Relaxed structures from a DFT study of these cases:
- the reaction HfCl* + F* + HCl(g) → HfCl2* + HF(g) at a top Hf atom (originally bonded to 6 F) on amorphous HfF4
- the reaction HfCl2* + 2 F* → Hf vacancy + HfF2Cl2(g) at a top Hf atom (originally bonded to 6 F) on amorphous HfF4
- the reaction Hf* + 4 F* → Hf vacancy + HfF4(g) at a top Hf atom (originally bonded to 6 F) on amorphous HfF4
- the reaction Hf* + 4 F* + 2 HCl(g) → Hf vacancy + HfF2Cl2(g) + 2 HF(g) at a top Hf atom (originally bonded to 6 F) on amorphous HfF4
- the reaction HfCl* + F* + SiCl4(g) → HfCl2* + SiFCl3(g) at a top Hf atom (originally bonded to 6 F) on amorphous HfF4
- the reaction Hf* + 4 F* + 2 SiCl4(g) → Hf vacancy + HfF2Cl2(g) + 2 SiFCl3(g) at a top Hf atom (originally bonded to 6 F) on amorphous HfF4
- a top Hf atom (originally bonded to 6 F) carrying 1 Cl (the surface has 1 F fewer) on amorphous HfF4
- a top Hf atom (originally bonded to 6 F) carrying 2 Cl (the surface has 2 F fewer) on amorphous HfF4

They can include metastable forms and reference structures, such as a clean host or a free molecule. Learned potentials proposed many of the starting structures, and made any amorphous part.

A slab (Cl2F82Hf21), relaxed in r2SCAN+rVV10 with the first 41 atoms held:
105
Lattice="11.8 0 0 0 11.8 0 0 0 30" pbc="T T F"
F 5.717 9.584 6
F 1.492 7.548 6.907
F 9.397 2.659 7.144
F 1.214 11.111 7.293
F 5.964 4.958 7.647
F 2.848 3.16 7.697
F 9.274 11.02 7.718
F 5.382 11.571 7.737
F 3.58 6.214 7.822
F 3.494 8.928 7.803
Hf 5.394 9.531 7.841
F 5.854 7.575 8.051
F 11.416 1.073 8.326
F 5.754 2.096 8.572
F 0.294 3.442 8.555
F 7.288 9.639 8.612
F 8.407 6.707 8.658
Hf 2.073 7.484 8.687
Hf 10.201 2.698 8.822
F 10.072 4.825 8.817
F 11.653 7.276 8.796
F 3.118 0.094 8.944
F 1.584 5.478 9.087
Hf 5.205 5.897 9.073
Hf 1.021 11.507 9.11
F 1.482 9.423 9.271
Hf 2.189 3.504 9.42
Hf 8.826 10.73 9.517
Hf 5.036 0.693 9.615
F 9.318 0.978 9.594
F 9.474 8.8 9.646
Hf 9.971 6.732 9.745
F 4.931 10.3 9.732
F 11.016 10.793 9.744
F 8.427 3.249 9.844
F 3.878 7.447 9.807
F 1.375 1.622 9.867
F 7.02 11.754 9.894
F 3.743 4.77 10.005
F 3.712 2.307 10.123
F 6.196 4.356 10.172
F 6.275 6.847 10.534
F 10.865 2.768 10.877
F 1.66 7.328 10.862
F 10.911 5.325 10.992
F 1.718 11.218 11.13
F 6.021 1.927 11.169
F 11.086 7.764 11.244
F 1.292 3.803 11.307
F 8.683 6.65 11.332
F 4.146 0.241 11.475
Hf 7.342 3.403 11.54
F 7.395 8.909 11.533
F 9.025 11.047 11.599
F 8.409 1.655 12.018
F 11.288 0.404 12.12
F 9.149 4.087 12.205
F 6.88 5.179 12.377
Hf 11.331 3.989 12.481
Hf 6.975 7.288 12.495
F 2.308 9.232 12.49
F 4.936 7.177 12.636
Hf 0.807 7.779 12.629
F 0.622 5.713 12.82
F 11.57 9.572 12.811
Hf 2.885 11.158 12.792
F 4.636 10.106 12.869
F 2.372 1.37 13.031
Hf 9.673 0.491 13.118
F 4.188 4.458 13.279
F 10.511 2.389 13.459
F 6.788 2.955 13.502
F 2.516 6.928 13.541
F 10.886 7.346 13.668
F 4.607 1.494 13.805
F 1.105 3.389 13.751
F 8.485 6.976 13.862
F 6.682 8.819 13.927
F 9.483 10.431 14.031
F 6.555 11.541 13.965
F 1.265 11.076 14.062
F 10.414 4.881 14.18
Hf 3.086 2.901 14.31
F 6.15 6.256 14.446
Hf 4.173 6.269 14.512
F 8.374 1.23 14.618
F 0.975 8.566 14.665
F 10.934 0.283 14.785
F 3.57 11.002 14.786
F 4.245 8.386 14.866
Hf 5.421 10.075 14.902
Hf 11.411 10.073 14.9
Hf 6.372 1.657 15.05
F 2.799 4.745 15.159
Hf 9.969 6.523 15.331
F 4.901 3.11 15.447
F 10.151 8.56 15.688
F 2.496 1.955 15.805
F 5.509 0.128 16.063
F 4.305 6.334 16.383
F 6.207 9.45 16.491
F 7.106 2.333 16.631
Cl 0.093 6.121 16.569
Cl 8.3 5.77 16.739
F 0.155 10.38 16.663

A slab (Cl2F82Hf21), relaxed in r2SCAN+rVV10 with the first 41 atoms held:
105
Lattice="11.8 0 0 0 11.8 0 0 0 30" pbc="T T F"
F 5.717 9.584 6
F 1.492 7.548 6.907
F 9.397 2.659 7.144
F 1.214 11.111 7.293
F 5.964 4.958 7.647
F 2.848 3.16 7.697
F 9.274 11.02 7.718
F 5.382 11.571 7.737
F 3.58 6.214 7.822
F 3.494 8.928 7.803
Hf 5.394 9.531 7.841
F 5.854 7.575 8.051
F 11.416 1.073 8.326
F 5.754 2.096 8.572
F 0.294 3.442 8.555
F 7.288 9.639 8.612
F 8.407 6.707 8.658
Hf 2.073 7.484 8.687
Hf 10.201 2.698 8.822
F 10.072 4.825 8.817
F 11.653 7.276 8.796
F 3.118 0.094 8.944
F 1.584 5.478 9.087
Hf 5.205 5.897 9.073
Hf 1.021 11.507 9.11
F 1.482 9.423 9.271
Hf 2.189 3.504 9.42
Hf 8.826 10.73 9.517
Hf 5.036 0.693 9.615
F 9.318 0.978 9.594
F 9.474 8.8 9.646
Hf 9.971 6.732 9.745
F 4.931 10.3 9.732
F 11.016 10.793 9.744
F 8.427 3.249 9.844
F 3.878 7.447 9.807
F 1.375 1.622 9.867
F 7.02 11.754 9.894
F 3.743 4.77 10.005
F 3.712 2.307 10.123
F 6.196 4.356 10.172
F 6.276 6.847 10.534
F 10.865 2.768 10.877
F 1.66 7.329 10.862
F 10.91 5.325 10.992
F 1.718 11.218 11.13
F 6.02 1.927 11.168
F 11.086 7.764 11.244
F 1.292 3.804 11.307
F 8.683 6.65 11.333
F 4.146 0.241 11.474
Hf 7.341 3.403 11.54
F 7.395 8.909 11.534
F 9.024 11.047 11.598
F 8.408 1.654 12.018
F 11.287 0.404 12.12
F 9.148 4.086 12.205
F 6.88 5.179 12.379
Hf 11.331 3.989 12.481
Hf 6.975 7.287 12.495
F 2.309 9.232 12.491
F 4.938 7.176 12.638
Hf 0.807 7.779 12.629
F 0.62 5.714 12.821
F 11.572 9.572 12.81
Hf 2.885 11.159 12.792
F 4.637 10.108 12.869
F 2.371 1.372 13.029
Hf 9.672 0.491 13.119
F 4.185 4.454 13.279
F 10.511 2.389 13.459
F 6.785 2.953 13.501
F 2.516 6.928 13.539
F 10.884 7.349 13.668
F 4.604 1.487 13.808
F 1.103 3.389 13.751
F 8.483 6.974 13.864
F 6.681 8.816 13.928
F 9.483 10.43 14.031
F 6.558 11.539 13.968
F 1.264 11.078 14.06
F 10.413 4.881 14.179
Hf 3.085 2.901 14.31
Hf 4.172 6.268 14.515
F 6.147 6.25 14.451
F 8.373 1.231 14.618
F 0.977 8.566 14.664
F 10.932 0.283 14.786
F 3.567 10.996 14.788
F 4.245 8.384 14.867
Hf 5.419 10.073 14.904
Hf 11.412 10.073 14.9
Hf 6.371 1.654 15.049
F 2.799 4.744 15.161
Hf 9.97 6.523 15.331
F 4.901 3.109 15.444
F 10.154 8.559 15.69
F 2.493 1.958 15.806
F 5.507 0.125 16.063
F 4.297 6.337 16.386
F 6.208 9.448 16.491
F 7.102 2.328 16.632
Cl 0.097 6.116 16.563
Cl 8.305 5.764 16.74
F 0.16 10.38 16.661

A slab (Cl2F82Hf21), relaxed in r2SCAN+rVV10 with the first 41 atoms held:
105
Lattice="11.8 0 0 0 11.8 0 0 0 30" pbc="T T F"
F 5.717 9.584 6
F 1.492 7.548 6.907
F 9.397 2.659 7.144
F 1.214 11.111 7.293
F 5.964 4.958 7.647
F 2.848 3.16 7.697
F 9.274 11.02 7.718
F 5.382 11.571 7.737
F 3.58 6.214 7.822
F 3.494 8.928 7.803
Hf 5.394 9.531 7.841
F 5.854 7.575 8.051
F 11.416 1.073 8.326
F 5.754 2.096 8.572
F 0.294 3.442 8.555
F 7.288 9.639 8.612
F 8.407 6.707 8.658
Hf 2.073 7.484 8.687
Hf 10.201 2.698 8.822
F 10.072 4.825 8.817
F 11.653 7.276 8.796
F 3.118 0.094 8.944
F 1.584 5.478 9.087
Hf 5.205 5.897 9.073
Hf 1.021 11.507 9.11
F 1.482 9.423 9.271
Hf 2.189 3.504 9.42
Hf 8.826 10.73 9.517
Hf 5.036 0.693 9.615
F 9.318 0.978 9.594
F 9.474 8.8 9.646
Hf 9.971 6.732 9.745
F 4.931 10.3 9.732
F 11.016 10.793 9.744
F 8.427 3.249 9.844
F 3.878 7.447 9.807
F 1.375 1.622 9.867
F 7.02 11.754 9.894
F 3.743 4.77 10.005
F 3.712 2.307 10.123
F 6.196 4.356 10.172
F 6.27 6.845 10.538
F 10.88 2.758 10.866
F 1.626 7.354 10.878
F 10.924 5.314 10.967
F 1.743 11.21 11.125
F 6.017 1.923 11.163
F 1.302 3.84 11.306
F 8.668 6.62 11.319
F 11.036 7.735 11.328
F 4.173 0.24 11.47
Hf 7.339 3.394 11.539
F 7.406 8.891 11.55
F 9.019 11.043 11.59
F 8.406 1.646 12.012
F 11.288 0.405 12.095
F 9.148 4.077 12.184
F 6.869 5.159 12.387
Hf 11.335 3.984 12.464
Hf 6.974 7.267 12.499
F 2.342 9.23 12.507
F 4.935 7.154 12.638
Hf 0.804 7.801 12.666
F 11.633 9.609 12.81
Hf 2.915 11.164 12.785
F 0.536 5.761 12.856
F 4.672 10.112 12.869
F 2.396 1.401 12.969
Hf 9.682 0.486 13.107
F 4.189 4.437 13.272
F 10.518 2.385 13.44
F 6.768 2.921 13.496
F 2.501 6.9 13.543
F 1.11 3.4 13.731
F 4.591 1.413 13.829
F 8.495 6.907 13.849
F 10.905 7.506 13.876
F 6.691 8.782 13.945
F 9.55 10.419 13.985
F 1.278 11.167 14.007
F 6.588 11.499 13.994
F 10.408 4.854 14.134
Hf 3.087 2.882 14.297
Hf 4.171 6.246 14.512
F 6.15 6.236 14.456
F 8.38 1.227 14.608
F 1.062 8.632 14.693
F 10.933 0.307 14.787
F 3.55 10.931 14.79
F 4.243 8.353 14.855
Hf 5.417 10.041 14.913
Hf 11.485 10.122 14.91
Hf 6.374 1.612 15.046
F 2.799 4.724 15.156
F 4.902 3.073 15.427
Hf 9.903 6.41 15.361
F 2.462 1.943 15.782
F 5.486 0.088 16.058
F 11.546 6.084 16.219
Cl 9.84 8.721 16.345
F 4.308 6.308 16.382
F 6.18 9.405 16.509
F 0.422 10.564 16.571
F 7.082 2.243 16.656
Cl 8.338 5.37 16.707

A slab (Cl2F82Hf21), relaxed in r2SCAN+rVV10 with the first 41 atoms held:
105
Lattice="11.8 0 0 0 11.8 0 0 0 30" pbc="T T F"
F 5.717 9.584 6
F 1.492 7.548 6.907
F 9.397 2.659 7.144
F 1.214 11.111 7.293
F 5.964 4.958 7.647
F 2.848 3.16 7.697
F 9.274 11.02 7.718
F 5.382 11.571 7.737
F 3.58 6.214 7.822
F 3.494 8.928 7.803
Hf 5.394 9.531 7.841
F 5.854 7.575 8.051
F 11.416 1.073 8.326
F 5.754 2.096 8.572
F 0.294 3.442 8.555
F 7.288 9.639 8.612
F 8.407 6.707 8.658
Hf 2.073 7.484 8.687
Hf 10.201 2.698 8.822
F 10.072 4.825 8.817
F 11.653 7.276 8.796
F 3.118 0.094 8.944
F 1.584 5.478 9.087
Hf 5.205 5.897 9.073
Hf 1.021 11.507 9.11
F 1.482 9.423 9.271
Hf 2.189 3.504 9.42
Hf 8.826 10.73 9.517
Hf 5.036 0.693 9.615
F 9.318 0.978 9.594
F 9.474 8.8 9.646
Hf 9.971 6.732 9.745
F 4.931 10.3 9.732
F 11.016 10.793 9.744
F 8.427 3.249 9.844
F 3.878 7.447 9.807
F 1.375 1.622 9.867
F 7.02 11.754 9.894
F 3.743 4.77 10.005
F 3.712 2.307 10.123
F 6.196 4.356 10.172
F 6.268 6.845 10.54
F 10.877 2.761 10.867
F 1.628 7.354 10.878
F 10.921 5.315 10.969
F 1.746 11.208 11.124
F 6.018 1.923 11.162
F 1.3 3.841 11.305
F 8.668 6.622 11.32
F 11.039 7.736 11.324
F 4.176 0.236 11.47
Hf 7.338 3.394 11.539
F 7.402 8.891 11.556
F 9.018 11.044 11.589
F 8.407 1.646 12.01
F 11.289 0.409 12.092
F 9.148 4.079 12.189
F 6.868 5.158 12.386
Hf 11.334 3.986 12.466
Hf 6.971 7.265 12.501
F 2.344 9.228 12.508
F 4.932 7.149 12.642
Hf 0.803 7.802 12.665
F 11.637 9.613 12.805
Hf 2.917 11.162 12.786
F 0.534 5.762 12.858
F 4.673 10.108 12.872
F 2.397 1.401 12.957
Hf 9.682 0.489 13.104
F 4.185 4.432 13.267
F 10.518 2.386 13.441
F 6.765 2.919 13.495
F 2.499 6.899 13.546
F 1.109 3.394 13.729
F 4.591 1.404 13.823
F 8.491 6.901 13.85
F 10.895 7.514 13.864
F 6.689 8.773 13.952
F 9.551 10.422 13.976
F 1.278 11.17 14.005
F 6.589 11.49 14
F 10.415 4.856 14.144
Hf 3.088 2.875 14.289
Hf 4.168 6.237 14.513
F 6.147 6.229 14.456
F 8.377 1.223 14.605
F 1.056 8.632 14.691
F 10.932 0.309 14.786
F 3.546 10.919 14.791
F 4.243 8.342 14.863
Hf 5.413 10.034 14.917
Hf 11.484 10.125 14.907
Hf 6.371 1.606 15.044
F 2.795 4.713 15.154
F 4.898 3.068 15.422
Hf 9.904 6.422 15.358
F 2.475 1.91 15.763
F 5.48 0.085 16.058
F 11.56 6.146 16.206
Cl 9.819 8.737 16.333
F 4.312 6.283 16.383
F 6.174 9.405 16.516
F 0.42 10.564 16.569
F 7.074 2.245 16.652
Cl 8.367 5.367 16.726
